Relaxed structures: Co3Sn2 with Pd on 4 of 12 Co sites

The cell and atoms relaxed within their starting symmetry. The learned potential PET-MAD chose the sites of any additives.

The crystal (Co8Pd4Sn8), relaxed in r2SCAN:
{"group": "Pmn2_1", "cell": {"a": 5.372, "b": 7.23, "c": 8.404}, "sites": [["Co", "2a", 0, 0.3558, 0.1391], ["Co", "2a", 0, 0.8143, 0.3744], ["Co", "4b", 0.2399, 0.5085, 0.3743], ["Pd", "4b", 0.25, 0.0187, 0.127], ["Sn", "2a", 0, 0.1745, 0.8602], ["Sn", "2a", 0, 0.1815, 0.3984], ["Sn", "2a", 0, 0.6272, 0.6395], ["Sn", "2a", 0, 0.6959, 0.0859]]}
